Relaxed structures: amorphous Si58Ge28Li14 oxide

A learned potential made each cell by melting and quenching, and DFT then relaxed it at 0 K.

A cell of the glass, with its volume free (Ge10Li6O65Si21), relaxed in r2SCAN+rVV10:
102
Lattice="11.1747 0 0 0 11.1747 0 0 0 11.1747" pbc="T T T"
Ge 7.573 7.758 0.029
O 3.479 7.511 0.128
O 1.092 0.181 0.246
Li 4.959 3.378 0.225
O 8.439 6.228 0.195
O 5.151 9.65 0.325
Li 4.201 0.102 0.475
O 6.967 3.785 0.55
O 8.083 1.322 0.647
Si 0.366 1.425 1.018
O 9.704 3.961 1.037
Ge 11.005 8.182 1.072
O 9.96 9.609 1.146
O 4.65 1.901 1.169
Ge 8.207 4.873 1.252
O 1.392 8.793 1.513
Ge 2.768 7.73 1.682
O 7.487 8.408 1.689
O 1.332 2.458 1.763
Li 6.191 9.796 1.858
O 10.319 1.054 1.994
Si 8.712 0.993 2.111
O 2.201 6.181 2.194
O 10.003 7.419 2.322
Ge 8.967 9.031 2.55
O 3.876 11.138 2.564
Si 4.445 1.551 2.705
O 8.16 10.74 2.678
O 3.878 8.51 2.778
O 7.872 4.972 2.959
O 8.124 2.064 3.191
Si 1.731 2.817 3.301
O 3.293 2.474 3.467
Si 4.017 9.886 3.606
O 5.567 1.623 3.827
O 1.47 4.315 3.755
Si 1.93 5.886 3.812
Li 6.882 0.389 4.018
Ge 8.038 3.586 4.046
O 5.596 10.036 4.107
O 0.871 1.817 4.24
Li 10.396 6.983 4.167
O 9.272 8.839 4.34
O 3.44 6.028 4.451
O 0.917 6.819 4.532
O 2.897 10.1 4.738
O 9.603 3.615 4.817
Li 4.423 2.103 5.266
O 6.856 3.851 5.312
O 4.671 8.336 5.402
Si 4.139 6.854 5.639
Si 5.987 9.402 5.639
O 7.297 10.785 5.678
Si 1.02 1.394 5.789
O 7.152 8.271 5.781
Si 8.752 8.38 5.82
O 5.478 6.019 5.946
O 9.296 6.818 6.01
O 0.729 10.954 5.988
O 2.669 1.185 6.1
Si 2.342 10.685 6.118
Si 9.814 3.068 6.342
Si 6.346 4.835 6.512
O 0.056 2.358 6.615
O 8.621 2.018 6.674
O 3.12 6.967 6.912
Ge 7.494 0.709 6.995
O 9.305 9.173 7.138
O 5.473 9.953 7.116
O 5.905 1.48 7.236
O 9.886 4.414 7.231
O 2.618 4.383 7.29
Si 9.109 5.825 7.305
O 7.541 5.437 7.422
O 2.867 9.893 7.401
O 5.339 3.989 7.471
Si 2.532 5.927 7.967
Si 4.28 9.858 8.194
Si 3.924 4.08 8.252
O 7.99 0.025 8.545
O 1.518 0.944 8.543
O 1.149 6.418 8.583
O 9.694 6.565 8.624
Ge 5.145 1.512 8.808
Ge 9.007 9.78 8.761
O 3.925 2.736 9.149
O 3.688 5.47 9.099
O 4.355 8.58 9.142
O 4.404 11.172 9.186
Si 11.017 6.267 9.524
O 10.515 10.245 9.521
Ge 0.59 0.273 9.708
O 8.751 3.104 9.927
O 8.215 8.718 9.893
O 6.311 1.989 9.995
O 10.972 4.713 10.002
Si 10.129 3.549 10.683
O 5.993 7.245 10.731
O 11.122 7.309 10.738
Si 4.755 8.33 10.709
O 10.988 2.167 10.809
Si 7.54 2.495 10.854

A cell of the glass, with its volume free (Ge10Li4O64Si21), relaxed in r2SCAN+rVV10:
99
Lattice="11.1993 0 0 0 11.1993 0 0 0 11.1993" pbc="T T T"
O 2.66 8.721 0.295
O 9.696 3.271 0.378
O 9.649 6.588 0.358
O 5.966 4.434 0.627
Ge 10.393 4.938 0.692
Si 10.104 1.773 0.82
Si 4.385 1.219 1.141
O 9.795 9.374 1.158
O 3.219 0.161 1.255
O 5.901 0.602 1.26
O 8.8 1.06 1.502
O 0.831 4.921 1.531
O 0.187 1.915 1.813
Ge 9.7 7.652 1.764
Ge 2.902 9.691 1.784
Ge 5.567 3.662 2.128
Ge 7.228 1.163 2.226
O 4.27 2.475 2.203
O 1.26 9.926 2.409
O 9.712 5.188 2.499
O 0.065 7.523 2.579
O 4.127 9.032 2.717
O 6.946 2.798 2.8
Li 9.482 10.65 2.766
Li 4.625 7.368 2.899
O 8.364 7.621 2.917
O 5.042 5.028 3.08
Ge 0.135 5.087 3.161
Si 0.341 1.99 3.4
Si 0.418 8.957 3.419
O 7.542 11.07 3.354
O 1.805 1.53 3.938
O 10.344 1.034 3.961
O 0.148 3.494 4.002
O 10.273 9.538 3.959
O 3.299 6.494 4.173
O 2.995 3.875 4.406
Si 4.059 5.065 4.377
Si 8.089 7.632 4.512
O 1.504 8.453 4.538
O 0.805 5.855 4.632
O 7.015 6.43 4.856
O 7.3 8.983 4.928
Si 7.306 10.577 4.883
Si 2.648 2.411 5.006
Si 1.947 6.996 4.964
O 8.665 2.606 5.16
Si 9.525 1.235 5.349
O 4.003 1.682 5.424
O 5.905 11.115 5.433
O 9.319 7.402 5.562
O 8.527 0.032 5.721
O 4.907 5.104 5.73
Li 0.414 4.367 5.911
Si 6.353 5.693 6.143
O 1.68 2.719 6.294
Si 4.935 0.766 6.377
O 10.594 1.46 6.515
O 2.27 6.976 6.544
Ge 8.699 3.575 6.624
O 7.195 4.453 6.715
O 10.07 4.524 6.939
Si 9.564 7.742 7.122
O 3.992 10.932 7.204
Si 0.733 1.817 7.298
O 5.764 1.773 7.348
O 6.151 6.729 7.383
O 11.096 7.481 7.537
O 8.95 9.19 7.538
O 1.367 0.351 7.57
O 8.555 2.333 7.891
Si 1.375 6.899 7.892
O 8.702 6.71 8.079
Si 2.832 0.164 8.246
O 1.345 5.292 8.185
Ge 7.107 1.579 8.449
O 3.164 1.725 8.572
O 0.472 2.776 8.575
Si 7.164 6.867 8.639
O 7.176 11.024 8.575
Li 9.719 5.258 8.673
Si 8.03 9.663 8.812
O 1.994 7.756 9.102
O 4.696 4.138 9.225
O 7.052 8.391 9.196
Si 0.914 4.172 9.299
O 2.724 10.295 9.422
O 7.059 5.61 9.667
Ge 3.556 2.915 9.752
O 6.911 2.536 9.937
O 9.01 9.949 10.021
Ge 6.207 4.141 10.121
O 10.93 4.904 10.109
Si 1.933 9.043 10.108
O 2.15 3.784 10.276
O 0.372 9.424 10.319
O 4.374 1.95 10.906
O 10.559 0.542 11.043
Si 10.278 10.124 10.971

A cell of the glass, with its volume free (Ge10Li6O65Si21), relaxed in r2SCAN+rVV10:
102
Lattice="11.1157 0 0 0 11.1157 0 0 0 11.1157" pbc="T T T"
O 1.28 1.585 0.075
O 6.228 5.991 0.066
O 10.073 7.754 0.094
O 9.229 1.524 0.183
O 3.919 1.299 0.301
Li 1.107 3.463 0.356
Li 9.927 4.384 0.401
Si 5.717 7.476 0.389
Ge 9.197 10.852 0.537
O 6.695 1.654 0.699
Ge 5.12 2.417 0.732
Li 3.756 9.733 0.699
O 5.643 10.25 0.665
O 4.126 7.693 0.753
Ge 2.669 6.76 1.263
Si 10.708 7.46 1.592
O 1.218 7.679 1.599
O 6.646 8.115 1.563
O 10.63 10.829 1.645
Li 0.347 1.549 1.755
O 2.633 10.305 1.845
O 11.042 3.493 1.92
O 10.322 5.92 1.919
Si 6.61 9.731 1.915
O 8.054 10.441 1.906
O 4.821 3.073 2.277
O 3.302 5.714 2.464
O 10.005 8.486 2.644
Si 10.877 4.706 2.967
Si 10.568 9.978 3.04
O 5.773 10.044 3.228
O 7.062 3.997 3.363
Si 2.294 10.302 3.354
Si 5.52 3.503 3.68
O 1.088 5.208 3.713
O 0.849 9.67 3.753
O 2.166 0.735 3.871
O 9.794 11.053 3.968
O 9.68 4.558 4.105
Ge 2.871 4.95 4.077
O 2.808 3.176 4.228
O 4.746 4.761 4.307
O 3.352 9.43 4.257
Ge 8.035 4.836 4.546
Si 4.911 9.613 4.531
O 5.628 2.163 4.615
O 7.633 6.549 4.727
Si 2.091 1.936 4.906
O 5.525 8.215 5.038
O 7.501 0.296 5.087
O 0.555 2.358 5.248
Si 9.079 0.16 5.37
Si 6.1 0.96 5.557
O 5.072 10.824 5.592
O 2.743 5.633 5.741
Si 6.684 7.371 5.75
O 7.578 4.153 6.134
O 9.437 1.518 6.183
O 9.563 9.947 6.201
O 2.736 1.446 6.334
Si 10.768 2.325 6.583
O 7.52 8.372 6.7
O 5.902 6.401 6.809
O 6.24 1.45 7.103
O 4.776 3.806 7.067
Ge 3.277 4.73 7.129
O 10.436 3.78 7.222
Ge 6.271 4.699 7.152
Si 8.623 9.335 7.357
Si 2.04 0.986 7.707
O 0.455 1.455 7.751
O 1.994 3.733 7.793
O 1.995 10.451 7.795
O 7.926 10.679 7.921
Li 4.92 7.381 8.313
Si 6.865 0.685 8.361
O 0.779 6.121 8.427
Ge 0.456 4.367 8.455
O 3.639 5.857 8.451
O 9.401 8.451 8.468
O 6.802 4.897 8.808
O 3.212 8.235 8.881
O 2.802 1.472 9.037
Si 2.213 9.513 9.079
Ge 2.254 6.7 9.207
O 5.752 10.936 9.211
O 7.54 1.828 9.29
O 0.946 8.53 9.447
Ge 10.37 8.823 9.86
Li 10.902 1.717 9.991
O 11.054 3.792 9.99
O 5.925 8.347 10.084
Si 6.34 9.933 10.337
O 2.669 10.411 10.337
O 10.364 10.508 10.262
Si 6.515 4.634 10.36
O 7.926 10.087 10.517
Si 2.592 0.947 10.583
O 5.244 3.656 10.601
Si 7.848 2.217 10.833
O 2.234 6.001 10.833
O 7.881 3.864 10.943

A cell of the glass, with its volume free (Ge10Li4O64Si21), relaxed in r2SCAN+rVV10:
99
Lattice="11.1965 0 0 0 11.1965 0 0 0 11.1965" pbc="T T T"
O 9.571 1.274 0.095
Si 7.993 0.98 0.243
Si 5.096 7.306 0.533
O 3.534 7.818 0.61
O 7.743 10.679 0.842
O 10.269 5.2 0.879
O 6.174 8.434 0.953
O 7.329 2.172 1.067
O 0.086 10.809 1.153
O 4.995 10.934 1.247
Si 10.623 1.073 1.291
O 0.6 2.2 1.25
O 7.693 5.616 1.429
O 5.165 6.13 1.654
Ge 6.384 9.989 1.734
O 3.193 1.574 1.817
Si 9.231 5.95 1.869
O 2.663 10.11 2.01
O 9.591 7.542 2.052
Si 3.751 0.088 2.214
Si 6.35 5.273 2.324
Si 1.731 2.006 2.399
O 5.852 3.73 2.364
Si 6.842 2.471 2.584
O 1.121 8.328 2.575
Ge 0.969 10.265 2.594
O 9.768 1.208 2.668
Li 3.068 8.08 2.782
O 6.38 1.067 3.169
O 1.842 3.395 3.192
Ge 10.723 8.184 3.274
O 1.307 0.761 3.384
O 9.326 5.406 3.39
O 6.469 9.771 3.469
O 8.004 2.971 3.631
O 10.695 9.913 3.635
O 4.071 0.036 3.829
O 6.736 5.565 3.892
Ge 9.187 1.792 4.172
O 2.595 5.721 4.202
O 4.368 7.77 4.37
Ge 5.742 0 4.493
Si 1.831 4.343 4.486
Si 8.215 5.637 4.561
Li 3.336 1.549 4.92
O 10.658 7.442 4.864
Li 6.102 8.31 4.938
O 0.348 4.71 4.999
O 8.492 0.494 5.132
O 8.125 7.141 5.222
O 10.265 2.537 5.307
Ge 3.515 6.711 5.38
O 5.284 1.533 5.485
O 2.646 3.432 5.622
O 8.848 4.723 5.742
Si 10.338 4.067 5.86
Si 9.473 7.778 5.904
O 5.929 10.082 5.897
O 9.141 9.326 6.09
O 2.307 7.469 6.424
Si 9.149 10.881 6.382
O 4.158 5.438 6.464
O 10.61 0.231 6.853
Si 3.362 4.125 6.962
Ge 5.462 1.801 7.201
O 9.813 7.125 7.33
O 5.519 7.888 7.297
O 10.756 4.178 7.409
O 3.443 9.652 7.524
Ge 5.207 9.846 7.547
O 4.36 3.069 7.645
O 7.081 2.369 7.659
Si 2.432 8.406 7.722
O 8.158 11.096 7.686
O 2.153 4.433 8.009
O 0.936 9.001 8.021
O 5.151 0.374 8.104
O 0.911 2.112 8.225
Si 10.915 1.028 8.253
Si 0.75 3.729 8.41
Si 8.032 1.351 8.458
O 9.552 1.878 8.578
Si 9.425 7.392 8.873
Ge 6.167 7.673 8.907
O 7.85 7.198 9.099
O 2.86 7.535 9.056
O 6.108 9.438 9.141
O 9.825 8.94 9.31
Si 0.193 9.506 9.37
O 0.065 11.113 9.377
Li 7.857 10.035 9.564
O 10.307 6.426 9.784
O 7.458 0.915 9.909
O 0.323 4.119 9.922
O 5.42 6.782 10.223
O 1.02 8.929 10.644
Ge 2.2 7.632 10.673
Si 11.173 5.466 10.751
O 1.371 6.182 11.168

A cell of the glass, with its volume free (Ge10Li6O65Si21), relaxed in r2SCAN+rVV10:
102
Lattice="10.9972 0 0 0 10.9972 0 0 0 10.9972" pbc="T T T"
Si 1.74 5.985 0.222
O 10.422 1.772 0.306
Si 4.804 10.57 0.283
Si 0.777 0.844 0.38
O 0.145 5.817 0.366
O 6.074 9.597 0.433
O 5.968 3.7 0.577
O 5.204 1.028 0.799
O 2.08 7.488 0.799
O 3.561 9.607 0.788
O 1.928 1.903 0.882
O 6.63 7.138 0.944
O 2.476 4.783 0.986
Ge 6.567 2.136 1.147
O 9.224 7.366 1.18
O 0.585 10.62 1.498
O 8.036 1.143 1.578
Si 3.086 8.332 1.747
Ge 2.125 3.33 1.883
Si 7.832 7.365 2.026
O 4.056 7.214 2.423
O 7.779 8.813 2.759
O 6.17 2.378 2.908
O 3.519 3.135 2.88
O 0.776 3.682 2.93
O 4.062 0.292 3.013
Si 8.542 1.243 3.12
O 7.683 6.169 3.112
O 2.528 9.116 3.066
Si 0.244 10.612 3.094
O 9.989 0.571 3.325
O 8.778 2.806 3.427
Ge 4.602 1.927 3.469
Si 3.891 6.359 3.835
Si 2.931 10.486 3.826
O 1.517 0.336 3.862
O 5.208 5.377 3.917
O 2.434 5.652 3.942
O 10.929 9.238 3.955
O 7.544 0.399 4.082
Ge 7.493 9.668 4.254
Si 6.74 5.725 4.37
Ge 1.135 4.52 4.473
O 10.306 4.918 4.679
Ge 9.018 3.731 4.847
O 5.878 9.363 4.798
O 4.068 7.441 5.053
O 4.43 1.866 5.209
O 7.509 4.54 5.171
O 1.695 3.029 5.393
O 6.639 6.965 5.412
O 3.372 10.361 5.383
O 8.627 9.225 5.5
Li 1.099 1.14 5.729
Si 5.451 8.05 5.663
Ge 10.364 9.347 5.66
Si 3.878 0.731 6.23
O 9.374 2.583 6.155
Li 10.527 6.071 6.199
O 1.137 5.174 6.354
O 0.221 10.565 6.52
O 10.588 7.878 6.754
Si 1.577 3.707 6.887
Li 2.068 9.999 7.014
O 2.576 1.041 7.092
O 5.116 0.29 7.151
O 5.351 8.432 7.222
Si 9.867 2.711 7.702
O 0.504 2.774 7.718
O 3.865 6.234 7.766
O 8.664 6.534 7.843
O 2.775 3.823 7.954
Si 9.646 7.817 8.112
O 9.08 9.355 8.152
O 9.384 4.126 8.27
Ge 4.092 7.888 8.326
O 2.713 8.873 8.355
Li 10.742 10.856 8.435
Si 5.491 0.603 8.671
O 9.496 1.457 8.653
Li 2.032 1.619 8.765
O 6.841 4.67 8.758
Si 3.298 5.13 8.791
Si 8.337 5.23 8.803
O 5.41 2.189 8.925
O 6.935 10.886 8.852
Si 8.026 9.813 9.317
O 2.116 5.862 9.646
O 10.299 7.571 9.595
O 7.447 8.358 9.735
O 4.44 10.819 9.69
Ge 5.847 3.658 9.817
O 4.364 4.569 9.816
O 1.163 0.265 9.928
O 4.87 7.695 9.943
Li 2.456 9.854 9.884
O 8.728 5.6 10.324
Ge 8.992 1.308 10.433
O 8.932 10.541 10.447
O 7.553 2.256 10.471
Si 6.194 8.119 10.748
Si 9.847 6.627 10.881

A cell of the glass, with its volume free (Ge10Li4O62Si20), relaxed in r2SCAN+rVV10:
96
Lattice="10.8594 0 0 0 10.8594 0 0 0 10.8594" pbc="T T T"
O 3.316 8.128 0.012
O 6.841 0.241 0.233
O 7.727 2.646 0.208
O 5.599 4.41 0.233
Ge 4.927 8.807 0.153
O 9.446 0.658 0.455
Si 5.366 0.864 0.615
O 4.421 10.422 0.591
Ge 7.263 4.24 0.708
O 6.278 8.113 0.989
O 1.339 9.575 0.954
O 2.713 3.892 1.114
O 5.421 1.507 2.108
O 8.91 9.376 2.106
Ge 9.329 0.23 2.161
O 9.926 6.008 2.348
Ge 7.303 8.665 2.313
O 7.546 4.537 2.404
Ge 1.943 8.934 2.445
O 1.299 7.331 2.529
Si 2.469 3.72 2.715
O 3.63 8.631 2.807
O 10.719 0.963 2.854
O 8.104 1.203 2.939
O 2.175 2.133 2.982
O 1.17 4.643 2.987
Si 8.468 5.759 2.99
O 7.6 7.108 3.007
Si 0.486 6.091 3.144
O 6.276 9.839 3.102
Ge 6.472 0.717 3.283
Si 1.25 0.978 3.634
O 1.787 10.283 3.594
O 3.641 4.213 3.752
O 8.72 5.249 4.507
Ge 3.971 8.645 4.526
O 5.293 7.536 4.579
O 0.34 6.375 4.735
O 6.13 1.287 4.861
Li 6.934 4.193 4.95
O 10.227 9.54 5.059
O 1.212 1.25 5.246
O 7.692 8.588 5.242
O 4.518 10.088 5.241
Si 3.673 4.439 5.403
Li 1.111 9.713 5.362
O 2.446 8.278 5.468
Ge 9.831 5.933 5.725
Si 6.507 7.55 5.664
O 3.769 1.527 5.846
O 3.29 5.96 5.812
Si 5.069 0.585 5.92
O 6.816 6.009 5.945
O 2.37 3.603 5.958
O 5.125 4.119 6.03
Si 9.133 8.912 5.977
Si 2.303 2.014 6.213
O 10.157 4.447 6.572
O 9.482 7.405 6.599
O 7.586 3.558 6.689
Si 2.564 7.104 6.659
O 9.522 1.822 6.974
O 5.979 8.246 7.042
Si 9.106 3.389 7.233
O 8.789 9.986 7.248
O 5.769 0.454 7.321
Ge 6.299 4.897 7.372
O 1.313 6.519 7.522
O 1.972 1.657 7.729
Li 6.643 2.015 7.732
O 3.454 7.898 7.777
Si 9.345 0.51 7.922
Li 6.641 9.851 7.995
O 5.095 6.003 8.217
Si 5.001 7.596 8.172
O 7.629 5.719 8.329
O 5.936 3.52 8.585
O 10.688 0.253 8.772
O 9.221 3.715 8.839
O 8.156 0.955 8.982
O 10.063 6.258 9.088
Si 0.789 6.428 9.088
Ge 1.365 0.982 9.184
Si 8.819 5.263 9.269
O 5.492 8.601 9.365
O 3.481 3.885 9.498
O 2.254 10.366 9.551
O 1.069 7.891 9.729
Si 4.989 3.487 9.874
O 1.348 5.159 9.965
O 1.376 2.38 10.263
O 4.891 1.941 10.398
Si 2.169 3.828 10.433
Si 1.996 9.005 10.419
Si 8.097 1.168 10.596
O 8.396 5.326 10.838
